Relaxed point defects in BiAlO3 (R3c)

Each is one defect in a periodic cell, named by the atoms that it adds and removes. Nearby atoms may have rearranged, and its site needn't be the most stable one. Unless it was free, the lattice is the bulk crystal's, which may come from another functional.

One interstitial Al atom (Al17Bi16O48, atomic moments summing to 0.8 μB), loosely relaxed in r2SCAN:
81
Lattice="-5.3726 -9.3057 0 -10.7452 0 0 -5.3726 -3.1019 -8.9051" pbc="T T T"
Al -18.766 -10.905 -8.289
Al -13.438 -10.846 -8.175
Al -10.754 -6.17 -8.2
Al -16.141 -6.209 -8.119
O -13.496 -9.206 -7.254
O -12.295 -6.824 -7.281
O -12.115 -2.617 -7.306
O -20.104 -11.81 -7.236
O -14.851 -11.574 -7.181
O -18.455 -9.306 -7.156
O -9.529 -7.325 -7.211
O -6.978 -6.77 -7.246
O -16.143 -4.591 -7.224
O -12.039 -11.613 -7.12
Bi -10.883 -9.178 -7.081
O -10.495 -4.696 -7.094
O -14.948 -7.07 -6.955
Bi -16.029 -9.172 -6.771
Bi -8.152 -4.601 -6.759
Bi -13.545 -4.536 -6.828
Al -10.735 -3.117 -6.017
Al -13.43 -7.725 -5.913
Al -8.024 -7.626 -5.914
Al -5.491 -3.195 -5.903
Bi -8.817 -10.417 -5.44
O -11.859 -8.486 -5.131
O -8.342 -6.043 -5.084
O -16.357 -10.797 -5.006
O -17.228 -8.244 -5.001
O -6.728 -4.102 -4.953
O -14.782 -3.989 -5.014
O -14.635 -8.766 -4.867
O -12.138 -3.807 -4.913
O -9.322 -3.671 -4.873
O -13.422 -6.213 -4.841
O -9.21 -8.397 -4.597
O -5.516 -1.714 -4.642
Bi -10.787 -6.265 -4.488
Bi -16.048 -6.144 -4.518
Bi -8.119 -1.576 -4.491
Al -12.296 -2.21 -3.955
Al -16.114 -9.265 -3.712
Al -13.458 -4.677 -3.697
Al -8.044 -4.683 -3.727
Al -10.822 -9.28 -3.635
O -17.615 -10.029 -2.856
O -12.37 -9.857 -2.792
O -10.858 -7.666 -2.761
O -6.779 -5.735 -2.823
O -13.462 -3.003 -2.809
O -15.887 -7.769 -2.659
O -9.444 -5.505 -2.749
O -12.077 -5.401 -2.65
O -14.9 -5.326 -2.694
O -7.801 -3.095 -2.682
O -9.516 -1.104 -2.742
O -9.64 -10.123 -2.425
Bi -8.062 -7.729 -2.357
Bi -5.269 -2.956 -2.361
Bi -13.454 -7.729 -2.334
Bi -10.454 -3.239 -2.231
Al -10.771 -6.225 -1.456
Al -5.392 -6.194 -1.489
Al -2.679 -1.557 -1.512
Al -8.022 -1.51 -1.456
O -13.679 -9.186 -0.643
O -9.357 -7.097 -0.58
O -5.691 -4.553 -0.573
O -11.843 -2.279 -0.637
O -12.06 -7.184 -0.53
O -6.712 -7.105 -0.518
O -6.467 -2.035 -0.544
O -7.994 -9.352 -0.417
O -14.69 -6.753 -0.38
O -3.863 -2.594 -0.428
O -10.836 -4.735 -0.297
O -9.165 -2.441 -0.256
Bi -10.675 -9.23 -0.141
Bi -13.414 -4.636 -0.092
Bi -8.021 -4.589 -0.089
Bi -0.17 -0.065 -0.091

One Al vacancy (Al15Bi16O48, charge -1), loosely relaxed in r2SCAN:
79
Lattice="-5.3726 -9.3057 0 -10.7452 0 0 -5.3726 -3.1019 -8.9051" pbc="T T T"
Bi -5.436 -3.14 -8.673
Al -16.133 -6.321 -8.261
Al -18.791 -10.839 -8.213
Al -13.507 -10.829 -8.179
Al -10.775 -6.204 -8.178
O -14.874 -7.318 -7.294
O -6.888 -6.85 -7.274
O -15.811 -4.804 -7.315
O -12.302 -11.804 -7.215
O -14.988 -11.458 -7.231
O -20.212 -11.421 -7.219
O -18.6 -9.252 -7.244
O -9.463 -7.105 -7.163
O -12.309 -6.739 -7.224
O -10.487 -4.602 -7.174
O -12.15 -2.543 -7.233
O -13.187 -9.27 -7.148
Bi -8.19 -4.683 -6.916
Bi -13.616 -4.584 -6.782
Bi -10.729 -9.601 -6.695
Bi -16.159 -9.335 -6.748
Al -13.468 -7.739 -5.975
Al -8.061 -7.727 -5.99
Al -10.774 -3.104 -5.947
O -13.792 -6.095 -5.069
O -16.358 -10.839 -4.975
O -14.746 -8.731 -4.987
O -9.326 -8.695 -4.981
O -17.382 -8.455 -5
O -8.047 -6.012 -5.039
O -12.046 -4.101 -4.958
O -9.127 -3.696 -5.028
O -11.079 -10.6 -4.862
O -12.023 -8.17 -4.871
O -14.625 -3.668 -4.848
O -5.316 -3.952 -4.724
Bi -13.36 -10.849 -4.61
Bi -10.875 -6.266 -4.575
Bi -8.12 -10.729 -4.534
Bi -16.131 -6.251 -4.545
Al -16.117 -9.343 -3.723
Al -10.788 -9.242 -3.663
Al -13.424 -4.682 -3.672
Al -8.201 -4.721 -3.658
O -7.661 -3.079 -2.946
O -6.903 -9.94 -2.786
O -12.178 -5.747 -2.838
O -6.771 -5.554 -2.791
O -9.468 -1.033 -2.767
O -4.104 -0.983 -2.759
O -12.286 -9.851 -2.707
O -15.98 -7.746 -2.742
O -10.459 -7.693 -2.741
O -14.906 -5.337 -2.741
O -9.614 -5.238 -2.736
O -13.221 -3.098 -2.696
Bi -5.363 -3.163 -2.385
Bi -13.526 -7.805 -2.299
Bi -8.022 -7.778 -2.252
Bi -10.802 -3.046 -2.318
Al -10.766 -6.215 -1.521
Al -5.368 -6.211 -1.489
Al -2.705 -1.56 -1.495
Al -8.059 -1.547 -1.512
O -9.265 -2.691 -0.66
O -8.307 -9.222 -0.58
O -12.029 -7.238 -0.571
O -11.081 -4.618 -0.611
O -11.917 -2.144 -0.56
O -13.663 -9.289 -0.514
O -6.697 -7.1 -0.527
O -14.635 -6.829 -0.539
O -9.279 -6.77 -0.508
O -5.537 -4.586 -0.528
O -6.559 -2.143 -0.538
O -3.893 -2.477 -0.404
Bi -10.839 -9.309 -0.101
Bi -8.017 -4.704 -0.067
Bi -2.777 -4.631 -0.072

One Al vacancy (Al15Bi16O48, charge +1), loosely relaxed in r2SCAN:
79
Lattice="-5.3726 -9.3057 0 -10.7452 0 0 -5.3726 -3.1019 -8.9051" pbc="T T T"
Bi -5.426 -3.141 -8.629
Al -18.813 -10.85 -8.2
Al -13.508 -10.842 -8.169
Al -16.135 -6.316 -8.23
Al -10.758 -6.214 -8.166
O -14.855 -7.31 -7.268
O -17.617 -6.875 -7.263
O -15.828 -4.81 -7.263
O -10.485 -4.593 -7.253
O -15.016 -11.438 -7.223
O -9.514 -11.37 -7.207
O -18.595 -9.264 -7.199
O -9.45 -7.096 -7.172
O -12.321 -6.692 -7.241
O -12.19 -2.563 -7.228
O -7.011 -2.596 -7.2
O -13.155 -9.279 -7.135
Bi -8.194 -4.661 -6.9
Bi -10.689 -9.486 -6.751
Bi -16.153 -9.321 -6.756
Bi -13.557 -4.683 -6.821
Al -13.466 -7.74 -5.953
Al -8.046 -7.711 -5.977
Al -10.799 -3.103 -5.967
O -16.423 -10.832 -4.98
O -11.133 -10.523 -4.964
O -14.721 -8.761 -4.977
O -17.317 -8.363 -4.988
O -13.805 -6.094 -5.035
O -7.989 -5.996 -5.031
O -12.056 -4.15 -5.015
O -9.159 -3.727 -5.032
O -9.301 -8.679 -4.944
O -12.001 -8.109 -4.879
O -14.623 -3.638 -4.822
Bi -13.341 -10.839 -4.682
Bi -8.097 -10.754 -4.603
Bi -10.833 -6.25 -4.561
Bi -16.187 -6.294 -4.532
O -5.229 -3.725 -4.516
Al -16.124 -9.356 -3.721
Al -10.832 -9.239 -3.699
Al -13.395 -4.694 -3.681
Al -8.171 -4.736 -3.654
O -7.545 -3.101 -2.992
O -6.986 -9.894 -2.81
O -12.362 -9.828 -2.777
O -15.93 -7.716 -2.774
O -12.144 -5.727 -2.824
O -6.756 -5.593 -2.763
O -13.199 -3.072 -2.775
O -4.266 -1.179 -2.797
O -9.527 -1.085 -2.759
O -10.465 -7.739 -2.698
O -9.565 -5.257 -2.703
O -4.156 -5.22 -2.672
Bi -13.499 -7.793 -2.293
Bi -8.042 -7.776 -2.265
Bi -5.35 -3.183 -2.279
Bi -10.786 -3.057 -2.322
Al -8.09 -1.515 -1.552
Al -10.753 -6.218 -1.51
Al -5.381 -6.235 -1.471
Al -2.701 -1.582 -1.536
O -6.531 -2.161 -0.658
O -8.389 -9.27 -0.613
O -11.037 -4.626 -0.579
O -9.247 -2.683 -0.649
O -3.952 -2.59 -0.562
O -11.946 -2.173 -0.571
O -13.659 -9.283 -0.525
O -12.035 -7.201 -0.542
O -6.691 -7.16 -0.511
O -14.636 -6.806 -0.533
O -9.28 -6.787 -0.479
O -5.6 -4.584 -0.53
Bi -10.829 -9.248 -0.108
Bi -13.44 -4.696 -0.075
Bi -8.073 -4.725 -0.081

One Al vacancy (Al15Bi16O48, charge +3), loosely relaxed in r2SCAN:
79
Lattice="-5.3726 -9.3057 0 -10.7452 0 0 -5.3726 -3.1019 -8.9051" pbc="T T T"
Bi -5.368 -3.049 -8.532
Al -18.764 -10.766 -8.215
Al -13.507 -10.818 -8.244
Al -16.074 -6.233 -8.235
Al -10.735 -6.144 -8.126
O -15.017 -11.379 -7.287
O -9.525 -11.219 -7.257
O -18.505 -9.186 -7.253
O -13.139 -9.244 -7.291
O -6.883 -6.704 -7.257
O -15.732 -4.701 -7.31
O -12.232 -2.578 -7.256
O -6.993 -2.572 -7.274
O -14.825 -7.212 -7.242
O -12.213 -6.787 -7.15
O -9.479 -7.167 -7.136
O -10.512 -4.578 -7.131
Bi -10.692 -9.103 -6.905
Bi -16.117 -9.264 -6.822
Bi -13.423 -4.678 -6.797
Bi -8.069 -4.587 -6.796
Al -13.384 -7.79 -5.989
Al -8.016 -7.686 -5.964
Al -10.787 -3.052 -5.988
O -16.382 -10.759 -5.059
O -14.662 -8.78 -5.037
O -9.306 -8.829 -5.003
O -11.875 -8.511 -5.007
O -17.289 -8.326 -5.022
O -13.668 -6.159 -4.976
O -6.464 -4.221 -4.956
O -9.199 -3.583 -4.996
O -8.244 -6.07 -4.937
O -12.109 -4.032 -4.935
O -14.805 -3.687 -4.948
O -5.415 -3.166 -4.91
Bi -18.803 -10.788 -4.6
Bi -13.481 -10.821 -4.552
Bi -15.992 -6.293 -4.582
Bi -10.734 -6.06 -4.532
Al -16.131 -9.308 -3.774
Al -10.736 -9.111 -3.626
Al -13.416 -4.648 -3.614
Al -8.045 -4.646 -3.636
O -6.942 -9.895 -2.874
O -9.455 -1.055 -2.895
O -4.212 -1.054 -2.898
O -15.835 -7.723 -2.817
O -10.417 -7.587 -2.774
O -4.215 -5.251 -2.787
O -9.627 -5.119 -2.794
O -7.717 -3.028 -2.81
O -12.219 -9.87 -2.744
O -12.174 -5.676 -2.745
O -13.251 -3.056 -2.654
O -6.822 -5.652 -2.618
Bi -7.991 -7.711 -2.373
Bi -10.763 -3.02 -2.356
Bi -13.474 -7.724 -2.33
Bi -5.349 -3.066 -2.221
Al -10.737 -6.158 -1.507
Al -5.314 -6.197 -1.521
Al -8.083 -1.575 -1.536
Al -2.702 -1.472 -1.532
O -8.424 -9.162 -0.663
O -9.329 -2.643 -0.657
O -13.941 -9.287 -0.568
O -11.955 -7.272 -0.558
O -14.505 -6.722 -0.607
O -9.153 -6.67 -0.596
O -11.083 -4.545 -0.563
O -6.443 -7.408 -0.538
O -6.62 -2.143 -0.468
O -11.851 -1.841 -0.546
O -5.545 -4.647 -0.425
O -3.94 -2.434 -0.449
Bi -10.771 -9.303 -0.1
Bi -13.425 -4.587 -0.105
Bi -8.013 -4.612 -0.126

One Al vacancy (Al15Bi16O48, atomic moments summing to 0.9 μB), loosely relaxed in r2SCAN:
79
Lattice="-5.3726 -9.3057 0 -10.7452 0 0 -5.3726 -3.1019 -8.9051" pbc="T T T"
Bi -5.404 -3.127 -8.647
Al -16.115 -6.309 -8.254
Al -18.79 -10.834 -8.214
Al -13.489 -10.829 -8.176
Al -10.743 -6.203 -8.182
O -14.844 -7.309 -7.294
O -17.608 -6.848 -7.278
O -15.787 -4.798 -7.302
O -14.991 -11.438 -7.236
O -9.48 -11.365 -7.215
O -18.576 -9.242 -7.235
O -9.434 -7.085 -7.179
O -12.296 -6.705 -7.236
O -10.479 -4.589 -7.224
O -12.156 -2.547 -7.245
O -6.957 -2.539 -7.2
O -13.16 -9.263 -7.149
Bi -13.506 -4.678 -6.856
Bi -8.193 -4.653 -6.913
Bi -16.145 -9.315 -6.763
Bi -10.691 -9.531 -6.72
Al -13.455 -7.74 -5.97
Al -8.037 -7.699 -5.994
Al -10.778 -3.091 -5.966
O -13.778 -6.084 -5.081
O -16.379 -10.823 -4.987
O -14.728 -8.723 -4.983
O -9.301 -8.663 -4.979
O -17.337 -8.393 -5.002
O -8.007 -5.983 -5.046
O -12.039 -4.129 -5.011
O -9.139 -3.701 -5.049
O -11.079 -10.56 -4.904
O -12.002 -8.137 -4.876
O -14.604 -3.641 -4.874
O -5.212 -3.844 -4.755
Bi -13.335 -10.838 -4.627
Bi -8.093 -10.709 -4.564
Bi -10.832 -6.26 -4.571
Bi -16.14 -6.293 -4.527
Al -16.108 -9.346 -3.727
Al -10.79 -9.231 -3.675
Al -13.395 -4.697 -3.696
Al -8.182 -4.711 -3.66
O -7.656 -3.068 -2.965
O -6.922 -9.907 -2.803
O -15.955 -7.726 -2.767
O -12.147 -5.732 -2.841
O -6.751 -5.55 -2.793
O -14.889 -5.313 -2.757
O -13.227 -3.077 -2.771
O -9.493 -1.045 -2.766
O -4.141 -1.019 -2.779
O -12.304 -9.839 -2.738
O -10.449 -7.699 -2.725
O -9.581 -5.239 -2.723
Bi -13.502 -7.787 -2.295
Bi -8.011 -7.772 -2.264
Bi -5.357 -3.126 -2.3
Bi -10.78 -3.039 -2.329
Al -10.748 -6.205 -1.525
Al -5.356 -6.198 -1.491
Al -8.072 -1.528 -1.541
Al -2.697 -1.55 -1.526
O -9.257 -2.679 -0.659
O -8.323 -9.226 -0.591
O -12.016 -7.215 -0.566
O -14.616 -6.801 -0.551
O -11.049 -4.616 -0.603
O -11.928 -2.157 -0.581
O -6.548 -2.142 -0.586
O -13.655 -9.28 -0.523
O -6.685 -7.103 -0.529
O -9.268 -6.764 -0.497
O -5.547 -4.574 -0.53
O -3.919 -2.513 -0.5
Bi -10.817 -9.264 -0.114
Bi -8.029 -4.729 -0.091
Bi -2.716 -4.646 -0.085

One Al vacancy (Al15Bi16O48, charge +2, atomic moments summing to 0.9 μB), loosely relaxed in r2SCAN:
79
Lattice="-5.3726 -9.3057 0 -10.7452 0 0 -5.3726 -3.1019 -8.9051" pbc="T T T"
Bi -5.416 -3.129 -8.624
Al -18.763 -10.836 -8.221
Al -13.493 -10.839 -8.203
Al -16.133 -6.275 -8.22
Al -10.775 -6.218 -8.134
O -15.006 -11.444 -7.264
O -9.492 -11.331 -7.29
O -14.867 -7.285 -7.271
O -6.922 -6.809 -7.268
O -13.172 -9.263 -7.238
O -18.552 -9.246 -7.242
O -9.523 -7.237 -7.17
O -12.285 -6.773 -7.174
O -15.801 -4.779 -7.23
O -12.177 -2.584 -7.223
O -6.977 -2.571 -7.226
O -10.464 -4.63 -7.149
Bi -8.183 -4.628 -6.91
Bi -10.66 -9.355 -6.825
Bi -16.129 -9.31 -6.799
Bi -13.541 -4.673 -6.818
Al -13.425 -7.789 -5.986
Al -8.054 -7.71 -5.983
Al -10.784 -3.102 -5.958
O -10.84 -10.991 -4.975
O -16.313 -10.8 -5
O -9.316 -8.785 -4.993
O -14.707 -8.736 -5.015
O -11.907 -8.476 -4.981
O -17.311 -8.339 -5.006
O -13.742 -6.123 -5.015
O -8.185 -6.026 -5.042
O -12.077 -4.096 -4.958
O -9.138 -3.645 -5.025
O -14.609 -3.477 -4.972
O -5.291 -3.097 -4.94
Bi -13.474 -10.833 -4.567
Bi -16.125 -6.289 -4.552
Bi -18.734 -10.738 -4.546
Bi -10.859 -6.247 -4.529
Al -16.089 -9.308 -3.744
Al -8.223 -4.712 -3.653
Al -10.708 -9.264 -3.633
Al -13.415 -4.665 -3.647
O -7.727 -3.095 -2.893
O -12.182 -9.969 -2.754
O -6.838 -9.902 -2.773
O -15.879 -7.672 -2.833
O -10.49 -7.696 -2.753
O -12.218 -5.748 -2.776
O -6.807 -5.593 -2.821
O -9.684 -5.238 -2.792
O -4.24 -5.201 -2.82
O -9.415 -0.991 -2.813
O -4.066 -1.012 -2.781
O -13.188 -3.078 -2.697
Bi -13.461 -7.825 -2.292
Bi -8.006 -7.778 -2.277
Bi -10.805 -3.031 -2.295
Bi -5.382 -3.096 -2.22
Al -10.763 -6.209 -1.51
Al -5.355 -6.189 -1.522
Al -8.052 -1.57 -1.514
Al -2.698 -1.539 -1.498
O -13.647 -9.287 -0.555
O -8.351 -9.222 -0.589
O -6.622 -7.191 -0.572
O -14.567 -6.775 -0.624
O -9.232 -6.746 -0.556
O -11.061 -4.596 -0.59
O -9.299 -2.631 -0.619
O -11.979 -7.257 -0.544
O -5.574 -4.618 -0.507
O -6.587 -2.176 -0.489
O -11.933 -2.11 -0.53
O -3.932 -2.511 -0.444
Bi -10.816 -9.306 -0.092
Bi -8.041 -4.686 -0.087
Bi -13.452 -4.631 -0.099

One Bi vacancy (Al16Bi15O48, charge -1), loosely relaxed in r2SCAN:
79
Lattice="-5.3726 -9.3057 0 -10.7452 0 0 -5.3726 -3.1019 -8.9051" pbc="T T T"
O -19.893 -12.12 -8.292
Al -18.663 -10.709 -8.272
Al -10.78 -6.194 -8.175
Al -13.279 -10.941 -8.122
Al -16.117 -6.144 -8.127
O -14.917 -11.436 -7.205
O -13.179 -9.29 -7.196
O -14.856 -7.267 -7.219
O -9.508 -7.202 -7.213
O -12.229 -6.875 -7.22
O -6.877 -6.895 -7.19
O -10.459 -4.597 -7.213
O -12.141 -2.514 -7.221
O -18.688 -9.328 -7.136
O -6.826 -2.575 -6.987
O -15.904 -4.765 -6.92
Bi -13.579 -4.567 -6.87
Bi -8.08 -4.578 -6.751
Bi -16.12 -9.312 -6.699
Bi -10.802 -9.189 -6.711
Al -13.457 -7.716 -5.965
Al -8.081 -7.759 -5.941
Al -5.535 -3.208 -5.862
Al -10.767 -3.098 -5.939
O -14.566 -3.524 -5.162
O -16.341 -10.81 -4.961
O -10.885 -10.799 -5.023
O -14.699 -8.766 -4.98
O -9.381 -8.676 -4.963
O -11.959 -8.364 -5.005
O -13.734 -6.131 -5
O -8.313 -6.139 -4.999
O -11.992 -4.11 -4.982
O -9.216 -3.678 -5.001
O -17.343 -8.403 -4.94
O -6.636 -4.14 -4.804
Bi -13.451 -10.844 -4.513
Bi -8.066 -10.772 -4.474
Bi -16.151 -6.206 -4.55
Bi -10.715 -6.168 -4.525
Al -13.417 -4.612 -3.803
Al -16.109 -9.315 -3.653
Al -10.74 -9.28 -3.686
Al -8.075 -4.663 -3.687
O -4.239 -5.184 -2.877
O -15.857 -7.688 -2.766
O -10.561 -7.671 -2.774
O -12.227 -5.644 -2.767
O -9.609 -5.234 -2.797
O -13.242 -3.043 -2.795
O -9.446 -1.035 -2.772
O -9.461 -10.243 -2.709
O -12.257 -9.909 -2.744
O -6.838 -9.945 -2.695
O -6.844 -5.713 -2.716
O -7.838 -3.083 -2.702
Bi -13.462 -7.596 -2.376
Bi -5.38 -3.084 -2.274
Bi -7.985 -7.741 -2.196
Bi -10.781 -3.022 -2.207
Al -10.734 -6.194 -1.523
Al -5.376 -6.24 -1.461
Al -8.085 -1.614 -1.5
Al -2.648 -1.508 -1.445
O -13.597 -9.256 -0.555
O -11.965 -7.183 -0.55
O -9.255 -6.807 -0.557
O -14.513 -6.704 -0.625
O -5.596 -4.586 -0.576
O -6.669 -7.145 -0.498
O -10.947 -4.622 -0.55
O -9.324 -2.536 -0.457
O -3.96 -2.535 -0.528
O -12.028 -2.31 -0.474
O -6.558 -2.129 -0.511
O -8.299 -9.28 -0.432
Bi -10.678 -9.268 -0.052
Bi -8.085 -4.743 -0.066
Bi -2.636 -4.492 -0.106

One Bi vacancy (Al16Bi15O48, charge +1), loosely relaxed in r2SCAN:
79
Lattice="-5.3726 -9.3057 0 -10.7452 0 0 -5.3726 -3.1019 -8.9051" pbc="T T T"
O -10.905 -11.716 -8.311
Al -18.834 -10.793 -8.294
Al -13.637 -10.934 -8.183
Al -10.76 -6.211 -8.189
Al -16.105 -6.134 -8.132
O -9.739 -11.554 -7.402
O -13.041 -9.387 -7.408
O -6.617 -2.565 -7.335
O -14.955 -11.495 -7.151
O -18.7 -9.296 -7.199
O -14.835 -7.33 -7.248
O -9.421 -7.07 -7.2
O -17.577 -6.901 -7.196
O -12.243 -6.871 -7.236
O -10.523 -4.622 -7.194
O -12.242 -2.533 -7.206
O -15.846 -4.815 -6.871
Bi -13.534 -4.681 -6.807
Bi -16.179 -9.32 -6.723
Bi -10.765 -9.216 -6.741
Bi -8.222 -4.795 -6.734
Al -13.45 -7.756 -5.98
Al -8.065 -7.795 -5.955
Al -5.37 -3.199 -5.876
Al -10.761 -3.127 -5.935
O -10.929 -10.795 -5.084
O -13.732 -6.145 -5.051
O -16.343 -10.85 -4.955
O -14.671 -8.824 -5.041
O -17.308 -8.407 -4.975
O -11.956 -8.374 -5.028
O -8.201 -6.164 -4.987
O -11.989 -4.158 -4.985
O -9.254 -3.779 -4.986
O -14.513 -3.588 -5.048
O -9.337 -8.677 -4.934
O -6.621 -4.062 -4.845
Bi -16.165 -6.166 -4.668
Bi -18.733 -10.84 -4.5
Bi -10.791 -6.13 -4.522
Bi -8.092 -1.606 -4.473
Al -10.751 -9.321 -3.77
Al -13.417 -4.613 -3.772
Al -16.103 -9.284 -3.674
Al -8.046 -4.681 -3.656
O -4.222 -5.126 -2.911
O -14.783 -10.259 -2.759
O -9.427 -10.246 -2.757
O -12.178 -10.029 -2.812
O -15.813 -7.661 -2.779
O -12.204 -5.692 -2.8
O -9.582 -5.328 -2.796
O -13.158 -3.046 -2.774
O -17.573 -9.935 -2.745
O -10.541 -7.758 -2.716
O -7.891 -3.1 -2.674
O -6.832 -5.761 -2.62
Bi -8.259 -7.828 -2.461
Bi -13.488 -7.799 -2.348
Bi -5.364 -2.945 -2.301
Bi -10.793 -3.015 -2.213
Al -5.193 -6.047 -1.703
Al -10.755 -6.196 -1.509
Al -8.118 -1.549 -1.457
Al -2.606 -1.459 -1.426
O -13.427 -9.216 -0.586
O -8.165 -9.107 -0.583
O -14.589 -6.763 -0.647
O -9.161 -6.785 -0.582
O -10.943 -4.603 -0.579
O -5.564 -4.62 -0.561
O -11.968 -7.139 -0.483
O -3.952 -2.481 -0.544
O -11.993 -2.277 -0.474
O -6.569 -2.15 -0.508
O -9.317 -2.515 -0.422
Bi -11.01 -9.309 -0.096
Bi -8.09 -4.629 -0.131
Bi -13.346 -4.538 -0.089

One Bi vacancy (Al16Bi15O48, charge +3), loosely relaxed in r2SCAN:
79
Lattice="-5.3726 -9.3057 0 -10.7452 0 0 -5.3726 -3.1019 -8.9051" pbc="T T T"
O -10.559 -11.965 -8.348
Al -13.843 -10.889 -8.33
Al -18.808 -10.749 -8.261
Al -16.116 -6.246 -8.236
Al -10.778 -6.213 -8.197
O -12.863 -9.638 -7.592
O -6.007 -3.466 -7.55
O -20.338 -11.526 -7.35
O -14.994 -11.48 -7.168
O -18.672 -9.264 -7.167
O -14.813 -7.257 -7.222
O -9.396 -6.99 -7.187
O -17.548 -6.904 -7.19
O -12.236 -6.938 -7.218
O -10.624 -4.624 -7.182
O -12.236 -2.527 -7.187
O -15.976 -4.669 -7.086
Bi -10.809 -9.157 -6.79
Bi -8.357 -4.84 -6.751
Bi -16.207 -9.237 -6.705
Bi -13.312 -4.592 -6.734
Al -8.077 -7.783 -5.944
Al -13.479 -7.622 -5.874
Al -10.746 -3.05 -5.932
Al -5.324 -3.139 -5.65
O -10.976 -10.766 -5.139
O -14.675 -8.765 -5.032
O -11.991 -8.392 -5.049
O -13.673 -6.081 -4.978
O -8.201 -6.141 -4.974
O -12 -4.085 -4.985
O -9.274 -3.754 -4.998
O -14.513 -3.633 -5.024
O -16.346 -10.79 -4.946
O -9.34 -8.646 -4.905
O -17.322 -8.361 -4.931
O -6.617 -4.038 -4.839
Bi -13.485 -10.852 -4.478
Bi -18.719 -10.806 -4.476
Bi -5.507 -6.211 -4.516
Bi -10.802 -6.123 -4.489
Al -10.773 -9.288 -3.785
Al -16.109 -9.276 -3.652
Al -13.447 -4.608 -3.722
Al -8.071 -4.637 -3.673
O -9.444 -10.197 -2.754
O -12.178 -10.018 -2.813
O -15.841 -7.643 -2.761
O -12.206 -5.64 -2.762
O -9.607 -5.277 -2.805
O -4.233 -5.123 -2.844
O -13.2 -3.016 -2.771
O -14.802 -10.242 -2.746
O -6.847 -9.915 -2.738
O -10.586 -7.718 -2.749
O -7.896 -3.082 -2.683
O -6.825 -5.748 -2.649
Bi -8.29 -7.854 -2.508
Bi -13.485 -7.784 -2.309
Bi -10.79 -3.02 -2.26
Bi -5.382 -2.932 -2.283
Al -5.197 -6.04 -1.637
Al -10.792 -6.17 -1.517
Al -8.146 -1.56 -1.466
Al -2.624 -1.459 -1.423
O -13.404 -9.232 -0.567
O -8.124 -9.105 -0.557
O -14.623 -6.787 -0.599
O -9.258 -6.756 -0.643
O -10.962 -4.607 -0.558
O -12 -7.136 -0.49
O -5.586 -4.612 -0.53
O -9.349 -2.557 -0.478
O -3.988 -2.451 -0.53
O -12.028 -2.321 -0.495
O -6.615 -2.179 -0.491
Bi -11.081 -9.321 -0.144
Bi -8.065 -4.616 -0.134
Bi -13.335 -4.493 -0.102

One interstitial Bi atom (Al16Bi17O48, charge +1), loosely relaxed in r2SCAN:
81
Lattice="-5.3726 -9.3057 0 -10.7452 0 0 -5.3726 -3.1019 -8.9051" pbc="T T T"
Bi -18.248 -8.151 -8.854
Al -13.407 -10.795 -8.295
Al -18.83 -10.943 -8.183
Al -16.088 -6.108 -8.192
Al -10.863 -6.15 -8.07
Bi -10.663 -9.285 -7.359
O -9.643 -11.505 -7.327
O -12.149 -2.566 -7.288
O -14.893 -7.294 -7.232
O -9.479 -7.102 -7.184
O -17.549 -6.791 -7.188
O -12.325 -6.695 -7.164
O -10.507 -4.566 -7.16
O -14.882 -11.322 -7.134
O -6.962 -2.56 -7.061
O -18.714 -9.401 -6.98
O -13.121 -9.319 -7.038
O -15.933 -4.71 -6.997
Bi -13.549 -4.672 -6.957
Bi -8.179 -4.756 -6.944
Bi -16.132 -9.265 -6.7
Al -5.39 -3.063 -6.113
Al -13.434 -7.71 -5.993
Al -10.81 -3.086 -6
Al -8.11 -7.731 -5.924
Bi -13.485 -10.847 -5.312
O -10.949 -10.663 -5.107
O -13.788 -6.077 -5.146
O -8.178 -6.088 -5.052
O -16.385 -10.819 -4.972
O -14.711 -8.771 -4.951
O -17.279 -8.293 -4.956
O -11.993 -4.146 -5.039
O -9.249 -3.664 -5.019
O -14.689 -3.596 -4.94
O -9.252 -8.567 -4.764
O -12.042 -8.123 -4.797
Bi -5.488 -6.055 -4.782
O -6.611 -4.018 -4.844
Bi -10.796 -6.158 -4.711
Bi -8.199 -10.782 -4.614
Al -13.405 -4.692 -3.963
Al -10.797 -9.146 -3.862
Al -8.129 -4.666 -3.77
Al -16.144 -9.327 -3.714
Bi -5.996 -2.589 -3.128
O -12.166 -5.687 -2.872
O -14.893 -5.598 -2.925
O -9.559 -5.417 -2.914
O -13.108 -3.084 -2.887
O -6.966 -9.891 -2.847
O -4.167 -1.011 -2.801
O -12.309 -9.812 -2.707
O -6.803 -5.69 -2.735
O -10.505 -7.782 -2.633
Bi -8.218 -7.722 -2.581
O -15.942 -7.938 -2.471
Bi -13.366 -7.714 -2.495
O -8.117 -3.233 -2.461
Bi -10.767 -3.063 -2.533
O -9.689 -1.044 -2.536
Al -5.462 -6.336 -1.591
Al -10.649 -6.235 -1.606
Bi -4.051 -3.819 -1.559
Al -8.159 -1.495 -1.498
Al -2.594 -1.327 -1.493
O -10.701 -4.516 -0.722
O -13.727 -9.169 -0.59
O -8.177 -9.052 -0.649
O -12.006 -7.158 -0.587
O -9.148 -6.687 -0.564
O -11.858 -2.136 -0.635
Bi -16.035 -9.237 -0.49
O -6.555 -2.036 -0.491
O -14.643 -6.676 -0.408
O -6.457 -7.144 -0.261
O -5.713 -4.669 -0.303
Bi -8.21 -4.515 -0.283
O -3.832 -2.036 -0.278
O -9.206 -2.385 -0.218
Bi -5.393 -0.132 -0.228
